Relaxed structures from a DFT study of interstitial C near the interface of SiO2 on 4H-SiC(11-20)

They can include metastable forms and reference structures, such as a clean host or a free molecule. Learned potentials proposed many of the starting structures, and made any amorphous part.

A periodic cell (C81H4O57Si106, charge +2), relaxed in r2SCAN:
248
Lattice="10.6618 0 0 0 10.0772 0 0.455 0.5969 26.1351" pbc="T T T"
C 8.113 2.132 0.501
Si 2.812 0.179 0.568
C 2.832 2.098 0.561
C 4.561 7.097 0.642
Si 6.352 7.644 0.634
C 6.43 9.538 0.585
Si 8.13 0.233 0.679
Si 1.029 2.655 0.737
Si 6.342 2.746 0.734
Si 4.581 5.209 0.685
C 10.059 7.241 0.724
C 1.097 9.533 0.726
C 0.941 4.551 0.758
C 6.346 4.617 0.789
Si 9.929 5.373 0.754
Si 1.183 7.689 0.861
Si 5.463 0.173 2.116
Si 3.709 2.693 2.143
Si 9.029 2.75 2.1
C 3.69 9.634 2.143
Si 0.131 0.194 2.183
C 0.128 2.076 2.241
C 5.471 2.06 2.235
C 3.693 4.575 2.218
C 9.035 4.64 2.247
C 7.277 7.128 2.206
Si 3.727 7.73 2.218
Si 9.053 7.79 2.205
C 9.024 9.678 2.205
Si 1.919 5.183 2.259
Si 7.257 5.244 2.274
C 1.99 7.054 2.356
Si 2.808 0.191 3.653
Si 8.142 0.217 3.721
C 2.804 2.081 3.713
C 8.143 2.109 3.703
Si 6.363 2.706 3.746
Si 4.588 5.223 3.747
Si 6.388 7.752 3.738
C 1.04 9.629 3.736
C 6.373 9.637 3.694
Si 1.017 2.702 3.762
C 1.023 4.581 3.802
C 6.356 4.594 3.794
Si 9.914 5.232 3.779
C 4.618 7.122 3.765
C 9.919 7.133 3.77
Si 1.039 7.736 3.794
Si 5.494 0.197 5.229
Si 3.702 2.727 5.24
C 3.71 9.626 5.199
Si 0.135 0.185 5.264
C 0.134 2.074 5.308
C 5.473 2.085 5.301
Si 9.022 2.716 5.264
C 3.693 4.604 5.3
C 9.022 4.601 5.319
Si 1.91 5.218 5.317
Si 7.248 5.23 5.308
C 1.922 7.115 5.339
C 7.251 7.125 5.303
Si 3.694 7.73 5.283
Si 9.029 7.745 5.296
C 9.036 9.636 5.272
Si 2.721 0.297 6.557
Si 8.19 0.191 6.806
C 2.786 2.129 6.797
C 8.142 2.083 6.827
Si 0.989 2.716 6.845
Si 6.373 2.726 6.82
Si 4.584 5.196 6.836
Si 6.375 7.731 6.842
C 1.042 9.633 6.845
C 6.416 9.627 6.778
C 1.012 4.588 6.86
C 6.361 4.603 6.858
Si 9.899 5.227 6.853
C 4.574 7.119 6.859
C 9.912 7.126 6.853
Si 1.028 7.729 6.852
C 3.94 9.951 7.921
Si 5.731 0.292 8.322
Si 10.797 0.194 8.399
C 5.496 2.124 8.393
C 10.794 2.08 8.408
Si 3.679 2.679 8.382
Si 9.012 2.703 8.389
C 3.683 4.574 8.405
C 9.019 4.589 8.396
Si 1.875 5.161 8.414
Si 7.246 5.217 8.402
C 1.86 7.061 8.415
C 7.247 7.115 8.389
Si 3.661 7.417 8.443
Si 9.027 7.737 8.395
C 9.025 9.63 8.383
C 3.426 9.261 8.849
C 2.781 2.038 9.931
C 8.127 2.07 9.937
Si 9.897 5.208 9.945
C 9.898 7.103 9.942
Si 6.371 7.722 9.93
C 6.331 9.626 9.916
Si 8.141 10.254 9.944
Si 0.991 2.691 9.977
Si 6.363 2.708 9.977
C 1.015 4.569 9.968
C 6.368 4.581 9.952
Si 4.591 5.154 9.977
C 4.602 7.051 9.97
Si 0.997 7.709 9.976
C 0.939 9.613 9.985
Si 2.637 10.277 10.218
C 5.442 2.073 11.501
C 10.763 2.08 11.54
Si 3.665 2.679 11.486
Si 8.994 2.698 11.497
C 3.684 4.552 11.497
C 9.024 4.583 11.48
Si 1.915 5.202 11.514
Si 7.249 5.213 11.5
C 1.914 7.1 11.49
C 7.261 7.112 11.466
Si 3.689 7.689 11.501
Si 9.033 7.731 11.496
C 8.973 9.618 11.492
Si 5.437 10.267 11.495
Si 10.727 10.263 11.547
C 3.674 9.591 11.574
C 2.726 2.032 12.955
C 8.076 2.049 13.021
C 6.369 4.572 13.045
Si 9.938 5.231 13.009
C 4.635 7.029 12.952
C 9.938 7.115 13.032
Si 6.369 7.738 12.995
C 6.284 9.63 13.02
Si 8.061 10.23 13.038
Si 1.006 2.727 13.108
Si 6.326 2.692 13.08
C 1.07 4.621 13.079
Si 4.588 5.152 13.057
Si 1.056 7.739 13.062
C 0.977 9.619 13.054
Si 2.741 10.237 13.108
Si 3.56 2.596 14.492
Si 8.963 2.734 14.481
C 9.026 4.611 14.508
Si 7.279 5.298 14.534
C 7.249 7.157 14.529
Si 3.843 7.673 14.462
C 8.969 9.557 14.51
C 5.349 2.038 14.602
C 10.707 2.036 14.625
C 3.712 4.495 14.628
Si 1.98 5.323 14.645
C 2.059 7.203 14.571
Si 9.005 7.699 14.571
C 3.702 9.517 14.572
Si 5.435 10.221 14.638
Si 10.675 10.218 14.57
H 8.474 9.93 15.416
H 2.849 2.063 15.669
O 4.755 7.245 15.777
O 5.443 2.688 15.916
O 0.944 5.041 15.859
O 6.427 4.993 15.887
O 9.694 6.92 15.881
O 3.061 9.441 15.895
O 0.558 9.464 15.903
O 6.199 9.454 15.868
O 8.429 2.334 15.989
O 0.316 2.43 16.026
Si 4.975 4.287 16.043
Si 10.001 5.307 15.962
Si 6.291 7.805 16.021
Si 1.763 8.386 16.027
Si 9.658 2.792 16.987
O 9.574 4.415 17.252
O 1.617 7.556 17.384
O 4.333 4.63 17.46
O 6.956 7.458 17.452
O 9.661 2.034 18.37
Si 7.17 8.113 18.943
Si 4.542 4.272 19.022
Si 1.721 7.773 18.988
O 8.611 8.867 18.973
O 5.852 9.038 19.134
O 3.305 8.016 19.204
O 3.998 2.796 19.283
O 6.115 4.318 19.362
O 0.633 8.916 19.365
O 3.705 10.413 19.618
Si 4.403 9.004 19.849
Si 9.298 2.088 19.946
O 3.736 5.305 19.935
O 1.388 6.464 19.884
Si 9.833 9.194 20.012
Si 3.292 1.727 20.239
O 1.7 1.982 20.238
O 7.746 2.429 20.167
O 7.204 7.081 20.174
O 9.677 0.639 20.501
Si 6.871 3.687 20.651
O 10.156 3.188 20.752
Si 2.454 5.686 20.836
Si 0.985 2.956 21.31
O 7.75 4.846 21.334
O 1.736 4.379 21.433
O 9.719 8.358 21.381
O 4.601 8.618 21.404
Si 7.182 6.327 21.606
O 5.792 3.251 21.749
O 3.705 1.773 21.799
O 3.017 6.593 22.06
O 5.661 6.326 22.174
Si 4.42 7.344 22.381
Si 4.994 2.199 22.651
O 1.012 2.268 22.79
O 8.11 6.976 22.765
Si 8.99 8.33 22.812
O 5.903 0.916 22.961
O 8.002 9.566 23.125
Si 7.196 0.659 23.888
O 8.082 2.025 23.909
O 4.444 7.887 23.904
O 4.543 2.888 24.034
O 10.051 3.782 24.033
O 10.143 8.268 23.957
Si 0.862 3.127 24.144
O 2.224 4.024 24.33
O 7.594 4.566 24.417
Si 8.65 3.309 24.706
Si 3.645 3.68 25.09
Si 3.975 8.363 25.351
Si 10.316 8.989 25.377
O 3.879 10.003 25.443
O 6.483 10.48 25.359
O 4.324 5.107 25.511
Si 7.779 5.811 25.468
O 7.462 7.436 25.451
O 0.988 9.959 25.503
O 9.171 10.13 25.508
O 0.761 2.457 25.627
H 6.019 2.889 25.718
O 9.386 5.668 25.659
O 2.49 7.75 25.694
H 1.923 5.544 26.022

A periodic cell (C81H4O57Si106, charge +2), relaxed in r2SCAN:
248
Lattice="10.6618 0 0 0 10.0772 0 0.455 0.5969 26.1351" pbc="T T T"
C 8.106 2.121 0.506
Si 2.807 0.166 0.594
C 2.827 2.085 0.571
C 4.555 7.085 0.648
Si 6.344 7.633 0.637
C 6.42 9.527 0.593
Si 8.12 0.223 0.686
Si 1.024 2.642 0.737
Si 6.334 2.733 0.742
Si 4.576 5.196 0.694
C 10.053 7.23 0.726
C 1.089 9.521 0.732
C 0.936 4.539 0.76
C 6.34 4.604 0.795
Si 9.924 5.362 0.756
Si 1.177 7.678 0.86
Si 5.45 0.16 2.133
Si 9.021 2.738 2.104
Si 0.125 0.183 2.186
C 5.464 2.047 2.242
C 0.122 2.066 2.24
Si 3.702 2.676 2.157
C 3.688 4.56 2.226
C 7.27 7.117 2.208
Si 3.723 7.723 2.225
Si 9.045 7.782 2.203
C 3.677 9.625 2.18
C 9.014 9.668 2.213
C 9.029 4.629 2.25
Si 1.917 5.17 2.258
Si 7.251 5.232 2.28
C 1.988 7.04 2.353
Si 2.806 0.177 3.718
Si 8.123 0.206 3.729
C 2.798 2.069 3.729
C 8.134 2.098 3.705
Si 6.379 7.742 3.738
C 1.031 9.616 3.739
C 6.357 9.624 3.711
Si 1.017 2.692 3.755
Si 6.352 2.69 3.757
C 1.02 4.574 3.802
C 6.351 4.58 3.799
Si 4.582 5.207 3.756
Si 9.91 5.22 3.779
C 4.61 7.106 3.768
C 9.915 7.122 3.768
Si 1.032 7.727 3.776
Si 0.112 0.199 5.24
Si 5.475 0.176 5.264
C 0.116 2.063 5.282
C 5.471 2.069 5.309
Si 3.694 2.689 5.269
Si 9.01 2.704 5.265
C 3.692 4.585 5.311
C 9.022 4.592 5.32
Si 1.917 5.193 5.316
Si 7.244 5.212 5.314
C 1.922 7.107 5.344
C 7.252 7.108 5.297
Si 3.709 7.737 5.285
Si 9.011 7.742 5.28
C 3.695 9.618 5.28
C 9.011 9.63 5.284
Si 0.928 7.867 6.681
Si 2.818 0.187 6.804
Si 8.139 0.182 6.826
C 2.807 2.061 6.825
C 8.141 2.076 6.83
Si 1.001 2.613 6.817
Si 6.366 2.694 6.838
C 1.004 4.495 6.826
Si 4.589 5.19 6.843
C 4.587 7.105 6.843
C 9.919 7.115 6.85
Si 6.388 7.733 6.828
C 6.364 9.619 6.823
C 1.005 9.696 6.812
C 6.364 4.585 6.862
Si 9.907 5.199 6.851
Si 5.524 0.192 8.378
Si 10.773 0.193 8.393
C 5.509 2.059 8.396
C 10.791 2.066 8.409
Si 3.734 2.605 8.377
Si 9.012 2.695 8.387
C 3.754 4.483 8.393
C 9.03 4.589 8.395
Si 1.923 4.699 8.413
Si 7.25 5.212 8.398
C 1.936 6.436 8.415
C 7.259 7.108 8.383
C 1.904 7.673 8.399
Si 9.026 7.743 8.391
Si 3.906 7.854 8.375
C 9.015 9.624 8.384
C 3.722 9.684 8.378
C 2.798 2.055 9.918
C 8.134 2.073 9.937
C 6.369 4.583 9.942
Si 4.594 5.187 9.942
Si 9.912 5.196 9.94
C 4.591 7.101 9.904
C 9.927 7.111 9.933
Si 6.393 7.732 9.934
C 6.357 9.618 9.932
Si 8.133 10.255 9.939
Si 0.994 2.612 10.006
Si 6.36 2.693 9.958
C 1.006 4.491 10
C 0.996 9.699 9.975
Si 2.81 10.26 9.952
Si 0.929 7.866 10.128
C 5.451 2.073 11.493
Si 3.676 2.684 11.462
Si 8.995 2.7 11.495
C 3.699 4.571 11.473
C 9.036 4.588 11.473
Si 1.931 5.196 11.508
Si 7.256 5.209 11.489
C 1.926 7.109 11.472
C 7.276 7.105 11.461
Si 3.71 7.723 11.456
Si 9.035 7.739 11.503
C 3.682 9.606 11.474
C 9.002 9.624 11.479
Si 5.452 10.258 11.48
Si 10.758 10.285 11.549
C 10.759 2.08 11.565
C 2.738 2.042 12.933
C 4.644 7.041 12.915
C 8.084 2.054 13.017
C 6.378 4.576 13.036
Si 4.599 5.163 13.037
Si 9.948 5.235 13.004
C 9.951 7.119 13.028
Si 6.381 7.745 12.986
C 0.999 9.622 13.044
C 6.302 9.634 13.009
Si 2.766 10.24 13.024
Si 8.077 10.235 13.025
Si 1.022 2.734 13.11
Si 6.331 2.693 13.069
C 1.082 4.63 13.072
Si 1.068 7.747 13.07
Si 3.857 7.685 14.429
Si 3.57 2.598 14.472
Si 8.973 2.737 14.476
C 9.036 4.615 14.501
Si 7.287 5.303 14.526
C 7.258 7.163 14.521
C 3.718 9.526 14.508
C 8.986 9.564 14.498
C 5.357 2.042 14.591
C 10.723 2.043 14.624
C 3.725 4.501 14.611
Si 1.996 5.329 14.639
C 2.076 7.207 14.56
Si 9.015 7.707 14.568
Si 5.447 10.225 14.617
Si 10.695 10.224 14.562
H 8.492 9.94 15.404
H 2.855 2.078 15.651
O 0.956 5.049 15.849
O 4.759 7.257 15.75
O 3.059 9.479 15.83
O 5.458 2.692 15.903
O 6.434 5.001 15.879
O 9.703 6.924 15.876
O 0.56 9.462 15.899
O 6.2 9.462 15.858
O 8.441 2.339 15.984
O 0.328 2.433 16.025
Si 4.985 4.287 16.031
Si 10.012 5.312 15.955
Si 6.294 7.815 16.01
Si 1.785 8.405 16.008
Si 9.668 2.797 16.984
O 9.587 4.42 17.246
O 4.341 4.625 17.45
O 6.949 7.466 17.445
O 1.657 7.58 17.369
O 9.666 2.04 18.366
Si 7.17 8.114 18.939
Si 4.547 4.267 19.013
Si 1.733 7.776 18.978
O 8.614 8.861 18.97
O 5.857 9.045 19.138
O 3.315 8.01 19.219
O 4.007 2.789 19.275
O 6.118 4.316 19.358
O 0.636 8.91 19.357
O 3.699 10.41 19.62
Si 9.301 2.087 19.943
O 3.736 5.295 19.927
O 1.393 6.459 19.86
Si 4.409 9.008 19.857
Si 9.837 9.191 20.007
Si 3.293 1.729 20.235
O 1.704 1.993 20.232
O 7.748 2.426 20.163
O 7.2 7.076 20.167
O 9.682 0.637 20.492
Si 6.872 3.683 20.649
O 10.155 3.189 20.751
Si 2.455 5.687 20.824
Si 0.985 2.962 21.307
O 7.747 4.844 21.333
O 1.731 4.388 21.432
O 9.72 8.361 21.38
O 4.61 8.628 21.413
Si 7.179 6.326 21.601
O 5.793 3.244 21.747
O 3.704 1.774 21.797
O 3.016 6.602 22.044
O 5.659 6.327 22.172
Si 4.419 7.347 22.381
Si 4.992 2.196 22.652
O 1.013 2.27 22.786
O 8.108 6.975 22.758
Si 8.988 8.328 22.809
O 5.897 0.911 22.966
O 7.997 9.561 23.128
Si 7.19 0.652 23.894
O 8.078 2.016 23.914
O 4.436 7.883 23.907
O 4.541 2.884 24.035
O 10.046 3.772 24.038
O 10.139 8.263 23.957
Si 0.859 3.119 24.145
O 2.221 4.014 24.338
O 7.589 4.556 24.421
Si 8.645 3.3 24.712
Si 3.643 3.667 25.098
Si 3.971 8.353 25.358
Si 10.31 8.98 25.379
O 6.478 10.472 25.365
O 4.317 5.096 25.521
Si 7.771 5.8 25.473
O 7.453 7.425 25.454
O 0.985 9.947 25.507
O 3.88 9.991 25.469
O 9.165 10.119 25.516
O 0.758 2.444 25.625
H 6.012 2.877 25.725
O 9.379 5.657 25.663
O 2.485 7.739 25.695
H 1.917 5.532 26.023

A periodic cell (C81H4O57Si106, charge +3, net moment 1 μB), relaxed in r2SCAN:
248
Lattice="10.6618 0 0 0 10.0772 0 0.455 0.5969 26.1351" pbc="T T T"
C 8.103 2.125 0.505
Si 2.806 0.179 0.592
C 2.825 2.093 0.568
C 4.553 7.09 0.638
Si 6.344 7.633 0.629
C 6.418 9.529 0.587
Si 8.119 0.23 0.687
Si 1.021 2.646 0.736
Si 6.331 2.736 0.736
Si 4.575 5.199 0.678
C 10.05 7.232 0.727
C 1.081 9.533 0.728
C 0.934 4.544 0.759
C 6.339 4.607 0.787
Si 9.921 5.361 0.753
Si 1.17 7.67 0.867
Si 5.447 0.162 2.131
Si 9.018 2.739 2.104
Si 0.114 0.184 2.205
C 5.462 2.049 2.239
C 0.12 2.069 2.244
Si 3.699 2.678 2.15
C 3.687 4.564 2.21
C 9.031 4.63 2.25
C 7.271 7.117 2.201
Si 3.724 7.727 2.213
Si 9.044 7.783 2.208
C 3.671 9.627 2.18
C 9.007 9.67 2.217
Si 1.915 5.176 2.255
Si 7.251 5.232 2.271
C 1.989 7.052 2.36
Si 2.794 0.175 3.718
Si 8.113 0.208 3.734
C 2.79 2.061 3.72
C 8.133 2.099 3.708
Si 4.583 5.21 3.728
Si 6.382 7.738 3.731
C 6.345 9.621 3.711
Si 1.014 2.699 3.765
Si 6.352 2.688 3.753
C 1.026 4.581 3.803
C 6.353 4.58 3.794
Si 9.918 5.223 3.776
C 4.607 7.112 3.755
C 9.93 7.125 3.764
Si 1.039 7.738 3.797
C 1.019 9.627 3.754
Si 3.684 2.675 5.246
Si 0.098 0.214 5.268
Si 5.456 0.166 5.263
C 0.129 2.099 5.316
C 5.462 2.055 5.303
Si 9.013 2.704 5.271
C 3.678 4.553 5.265
C 9.038 4.588 5.319
Si 1.912 5.225 5.314
Si 7.272 5.202 5.298
C 7.292 7.101 5.27
Si 3.703 7.732 5.279
Si 9.033 7.75 5.27
C 3.673 9.624 5.31
C 8.995 9.639 5.284
C 1.923 7.123 5.363
Si 4.677 5.107 6.694
C 4.747 6.972 6.68
Si 2.714 0.231 6.782
Si 8.119 0.173 6.833
C 2.791 2.118 6.832
C 8.135 2.057 6.837
Si 6.361 2.64 6.838
Si 9.904 5.23 6.848
C 9.889 7.124 6.843
Si 6.445 7.719 6.793
Si 0.942 7.819 6.792
C 6.33 9.597 6.827
C 0.961 9.681 6.823
Si 1.002 2.729 6.858
C 6.406 4.521 6.853
C 1.037 4.633 6.88
Si 10.753 0.215 8.392
C 5.429 2.03 8.396
C 10.785 2.102 8.408
Si 3.683 2.706 8.373
Si 9.006 2.699 8.384
C 9.034 4.59 8.396
C 3.748 4.765 8.393
Si 7.262 5.188 8.395
Si 1.893 5.29 8.406
Si 4.173 6.887 8.366
C 7.256 7.092 8.385
C 1.83 7.36 8.413
Si 9.022 7.742 8.391
C 3.039 8.194 8.388
C 3.477 9.581 8.388
C 8.995 9.625 8.386
Si 5.411 10.171 8.377
C 2.779 2.122 9.912
C 8.125 2.057 9.933
Si 6.353 2.644 9.947
C 1.039 4.638 9.943
Si 9.906 5.232 9.939
C 9.89 7.125 9.946
C 6.322 9.599 9.93
Si 8.113 10.247 9.93
Si 2.702 0.236 9.973
Si 0.993 2.737 9.955
C 6.407 4.523 9.953
Si 6.446 7.719 9.965
Si 0.937 7.825 10.016
C 0.95 9.691 9.97
Si 4.674 5.114 10.077
C 4.743 6.977 10.059
C 3.658 9.619 11.448
C 5.435 2.061 11.497
C 10.768 2.122 11.53
Si 3.661 2.68 11.473
Si 8.992 2.705 11.483
C 3.685 4.551 11.519
C 9.048 4.589 11.477
Si 1.923 5.238 11.504
Si 7.281 5.201 11.499
C 1.923 7.133 11.459
C 7.308 7.099 11.492
Si 3.7 7.724 11.459
Si 9.053 7.751 11.514
C 8.983 9.638 11.482
Si 5.43 10.247 11.478
Si 10.743 10.305 11.521
C 2.728 2.041 12.94
C 4.638 7.054 12.934
C 8.071 2.057 13.022
Si 6.324 2.697 13.042
C 6.373 4.574 13.045
Si 9.954 5.247 13.008
C 9.962 7.13 13.037
Si 6.385 7.738 12.995
Si 1.071 7.767 13.05
C 0.984 9.643 13.032
C 6.292 9.63 13.01
Si 2.75 10.244 13.017
Si 8.071 10.237 13.024
Si 1.006 2.751 13.094
C 1.087 4.645 13.071
Si 4.598 5.173 13.059
Si 3.538 2.62 14.47
Si 8.969 2.748 14.478
C 9.04 4.624 14.504
Si 7.295 5.303 14.534
C 7.258 7.161 14.536
Si 3.863 7.687 14.452
C 3.707 9.549 14.522
C 8.976 9.571 14.5
C 5.35 2.034 14.627
C 10.716 2.055 14.612
C 3.723 4.509 14.626
Si 1.988 5.349 14.637
C 2.078 7.234 14.558
Si 9.019 7.713 14.575
Si 5.47 10.208 14.62
Si 10.687 10.237 14.552
H 8.491 9.949 15.409
H 2.859 2.09 15.667
O 4.76 7.262 15.772
O 3.052 9.505 15.82
O 5.489 2.687 15.879
O 6.437 4.979 15.883
O 0.959 5.07 15.852
O 9.705 6.934 15.884
O 0.556 9.485 15.894
O 6.204 9.456 15.869
O 8.439 2.348 15.985
O 0.325 2.451 16.009
Si 4.974 4.307 16.041
Si 10.012 5.323 15.965
Si 6.303 7.808 16.031
Si 1.771 8.423 16.012
Si 9.67 2.803 16.987
O 9.589 4.425 17.249
O 1.658 7.595 17.366
O 4.331 4.601 17.458
O 6.958 7.453 17.457
O 9.672 2.039 18.363
Si 4.545 4.255 19.031
Si 1.737 7.775 18.983
Si 7.175 8.11 18.954
O 8.619 8.855 18.973
O 5.859 9.041 19.131
O 3.322 8.002 19.21
O 4.002 2.778 19.277
O 6.12 4.308 19.354
O 0.641 8.909 19.36
O 3.694 10.401 19.612
Si 9.303 2.085 19.943
O 3.739 5.293 19.932
O 1.396 6.452 19.853
Si 4.412 9.002 19.854
Si 9.842 9.188 20.011
Si 3.287 1.716 20.238
O 1.699 1.985 20.232
O 7.75 2.423 20.158
O 7.199 7.075 20.181
O 9.685 0.635 20.49
Si 6.873 3.677 20.649
O 10.155 3.188 20.749
Si 2.453 5.684 20.826
Si 0.984 2.958 21.307
O 7.743 4.838 21.338
O 1.733 4.381 21.431
O 9.723 8.358 21.384
O 4.614 8.622 21.408
Si 7.178 6.319 21.613
O 5.786 3.236 21.739
O 3.699 1.761 21.797
O 3.013 6.602 22.043
O 5.659 6.324 22.185
Si 4.417 7.345 22.379
Si 4.988 2.189 22.647
O 1.01 2.267 22.787
O 8.114 6.968 22.767
Si 8.989 8.323 22.81
O 5.894 0.905 22.962
O 8 9.556 23.135
Si 7.187 0.649 23.887
O 8.075 2.013 23.915
O 4.426 7.891 23.902
O 4.537 2.878 24.032
O 10.044 3.774 24.036
O 10.144 8.264 23.959
Si 0.856 3.121 24.142
O 2.216 4.018 24.336
O 7.587 4.555 24.417
Si 8.642 3.3 24.705
Si 3.64 3.67 25.087
O 7.456 7.428 25.448
Si 3.967 8.361 25.353
Si 10.299 8.972 25.383
O 6.476 10.473 25.363
O 4.318 5.099 25.506
Si 7.772 5.802 25.463
O 0.98 9.957 25.528
O 3.872 10 25.47
O 9.177 10.129 25.521
O 0.755 2.448 25.626
H 6.009 2.876 25.72
O 9.38 5.663 25.658
O 2.476 7.754 25.696
H 1.915 5.532 26.019

A periodic cell (C81H4O57Si106, charge +4), relaxed in r2SCAN:
248
Lattice="10.6618 0 0 0 10.0772 0 0.455 0.5969 26.1351" pbc="T T T"
C 8.098 2.126 0.502
Si 2.809 0.183 0.584
C 2.822 2.095 0.563
C 4.552 7.092 0.636
Si 6.348 7.621 0.623
C 6.406 9.531 0.567
Si 8.134 0.237 0.688
Si 1.018 2.646 0.728
Si 6.328 2.738 0.732
Si 4.572 5.199 0.67
Si 9.918 5.357 0.749
C 10.048 7.231 0.726
C 1.077 9.539 0.72
C 0.933 4.545 0.755
C 6.337 4.61 0.781
Si 1.168 7.663 0.865
Si 5.447 0.169 2.136
Si 3.695 2.68 2.146
Si 9.016 2.737 2.11
Si 0.113 0.183 2.208
C 0.118 2.069 2.239
C 5.459 2.054 2.237
C 3.684 4.567 2.207
C 9.028 4.631 2.247
C 7.271 7.12 2.198
Si 3.727 7.729 2.211
Si 9.045 7.78 2.211
C 3.671 9.628 2.174
C 9.004 9.67 2.22
Si 1.912 5.176 2.251
Si 7.248 5.23 2.267
C 1.99 7.056 2.359
Si 2.796 0.177 3.719
Si 8.11 0.209 3.739
C 2.79 2.062 3.718
C 8.131 2.1 3.709
Si 4.581 5.211 3.727
Si 6.38 7.738 3.732
C 6.344 9.622 3.709
Si 1.014 2.699 3.764
Si 6.35 2.69 3.754
C 1.024 4.582 3.801
C 6.351 4.582 3.792
Si 9.917 5.223 3.776
C 4.606 7.113 3.753
C 9.93 7.125 3.763
Si 1.04 7.738 3.799
C 1.019 9.627 3.751
Si 3.683 2.676 5.246
Si 0.099 0.216 5.27
Si 5.454 0.167 5.265
C 0.128 2.099 5.314
C 5.461 2.056 5.302
Si 9.013 2.705 5.272
C 3.677 4.554 5.263
C 9.036 4.588 5.318
Si 1.912 5.226 5.314
Si 7.27 5.203 5.297
C 7.291 7.102 5.269
Si 3.703 7.733 5.28
Si 9.033 7.75 5.272
C 3.672 9.624 5.309
C 8.995 9.639 5.283
C 1.923 7.123 5.362
Si 4.676 5.107 6.694
C 4.744 6.972 6.681
Si 2.714 0.233 6.782
Si 8.119 0.173 6.835
C 2.79 2.119 6.831
C 8.134 2.057 6.837
Si 6.361 2.642 6.838
Si 9.904 5.231 6.849
C 9.889 7.125 6.844
Si 6.444 7.719 6.795
Si 0.943 7.82 6.792
C 6.329 9.597 6.827
C 0.961 9.682 6.822
Si 1.003 2.731 6.858
C 6.405 4.521 6.853
C 1.037 4.634 6.879
Si 10.752 0.216 8.393
C 5.428 2.031 8.396
C 10.784 2.103 8.408
Si 3.682 2.707 8.372
Si 9.006 2.7 8.384
C 9.033 4.59 8.397
C 3.748 4.763 8.393
Si 7.262 5.189 8.395
Si 1.894 5.289 8.406
Si 4.167 6.887 8.366
C 7.255 7.092 8.385
C 1.834 7.362 8.415
Si 9.021 7.743 8.392
C 3.039 8.201 8.39
C 3.478 9.585 8.389
C 8.995 9.626 8.386
Si 5.411 10.173 8.378
C 2.777 2.124 9.912
C 8.123 2.057 9.933
Si 6.354 2.646 9.945
C 1.039 4.639 9.943
Si 9.906 5.234 9.939
C 9.891 7.125 9.946
C 6.321 9.599 9.931
Si 8.111 10.248 9.931
Si 2.701 0.238 9.975
Si 0.992 2.739 9.954
C 6.406 4.524 9.954
Si 6.445 7.719 9.965
Si 0.938 7.826 10.018
C 0.95 9.692 9.97
Si 4.673 5.115 10.077
C 4.739 6.978 10.06
C 5.432 2.06 11.497
C 10.766 2.123 11.53
Si 3.659 2.682 11.472
Si 8.991 2.708 11.482
C 3.684 4.552 11.521
C 9.048 4.589 11.479
Si 1.922 5.24 11.505
Si 7.282 5.202 11.499
C 1.923 7.134 11.461
C 7.308 7.099 11.492
Si 3.699 7.725 11.461
Si 9.053 7.752 11.515
C 3.657 9.62 11.451
C 8.983 9.638 11.482
Si 5.43 10.246 11.479
Si 10.742 10.306 11.521
C 2.727 2.042 12.942
C 4.639 7.057 12.938
C 8.069 2.056 13.027
Si 6.324 2.698 13.033
C 6.373 4.572 13.047
Si 9.954 5.249 13.01
C 9.962 7.132 13.039
Si 6.389 7.736 12.998
C 0.983 9.645 13.034
C 6.294 9.629 13.011
Si 2.749 10.245 13.017
Si 8.073 10.237 13.026
Si 1.004 2.755 13.091
C 1.087 4.647 13.073
Si 4.598 5.173 13.06
Si 1.071 7.769 13.051
Si 3.531 2.624 14.471
Si 8.967 2.752 14.482
C 9.041 4.627 14.508
Si 7.298 5.302 14.537
C 7.259 7.16 14.54
Si 3.87 7.681 14.46
C 3.703 9.556 14.531
C 8.976 9.573 14.504
C 5.345 2.028 14.642
C 10.716 2.057 14.615
C 3.724 4.509 14.629
Si 1.99 5.349 14.639
C 2.082 7.241 14.561
Si 9.022 7.713 14.579
Si 5.485 10.2 14.625
Si 10.689 10.238 14.555
H 8.494 9.954 15.414
H 2.86 2.089 15.671
O 4.762 7.261 15.78
O 3.057 9.511 15.818
O 5.504 2.685 15.873
O 6.437 4.975 15.884
O 0.963 5.075 15.854
O 9.71 6.937 15.886
O 0.561 9.493 15.898
O 6.209 9.451 15.875
O 8.442 2.348 15.988
O 0.327 2.454 16.003
Si 4.973 4.308 16.047
Si 10.015 5.325 15.971
Si 6.309 7.803 16.042
Si 1.77 8.427 16.021
Si 9.671 2.803 16.993
O 9.592 4.425 17.252
O 1.664 7.595 17.369
O 4.327 4.595 17.461
O 6.964 7.444 17.463
O 9.681 2.033 18.362
Si 4.545 4.245 19.035
Si 1.74 7.768 18.989
Si 7.178 8.107 18.96
O 8.621 8.852 18.973
O 5.859 9.037 19.129
O 3.327 7.987 19.212
O 4.014 2.761 19.269
O 6.12 4.305 19.353
O 0.644 8.903 19.363
O 3.683 10.387 19.613
Si 9.306 2.079 19.942
O 3.734 5.273 19.94
O 1.395 6.444 19.854
Si 4.412 8.994 19.853
Si 9.844 9.184 20.011
O 7.751 2.415 20.15
Si 3.284 1.709 20.23
O 1.699 1.991 20.222
O 7.202 7.075 20.188
O 9.688 0.63 20.492
Si 6.876 3.67 20.644
O 10.152 3.184 20.75
Si 2.45 5.676 20.831
Si 0.983 2.956 21.303
O 7.745 4.83 21.338
O 1.726 4.38 21.444
O 9.719 8.354 21.384
O 4.62 8.616 21.408
Si 7.179 6.31 21.614
O 5.795 3.223 21.737
O 3.693 1.759 21.792
O 3.014 6.597 22.045
O 5.66 6.315 22.189
Si 4.419 7.338 22.375
Si 4.981 2.186 22.64
O 1.008 2.258 22.783
O 8.115 6.955 22.774
Si 8.987 8.311 22.807
O 5.88 0.895 22.967
O 7.994 9.54 23.148
Si 7.181 0.645 23.87
O 8.071 2.002 23.918
O 4.43 7.886 23.901
O 4.537 2.876 24.028
O 10.04 3.77 24.031
O 10.142 8.259 23.96
Si 0.854 3.116 24.133
O 2.211 4.017 24.335
O 7.582 4.548 24.412
Si 8.639 3.297 24.694
Si 3.637 3.672 25.076
Si 3.965 8.359 25.344
O 7.457 7.427 25.442
Si 10.296 8.962 25.381
O 6.479 10.498 25.373
O 4.315 5.1 25.501
Si 7.771 5.799 25.45
O 0.979 9.954 25.532
O 3.877 9.999 25.465
O 9.182 10.128 25.528
O 0.75 2.446 25.621
H 6.01 2.872 25.714
O 9.378 5.662 25.653
O 2.474 7.757 25.693
H 1.912 5.532 26.014
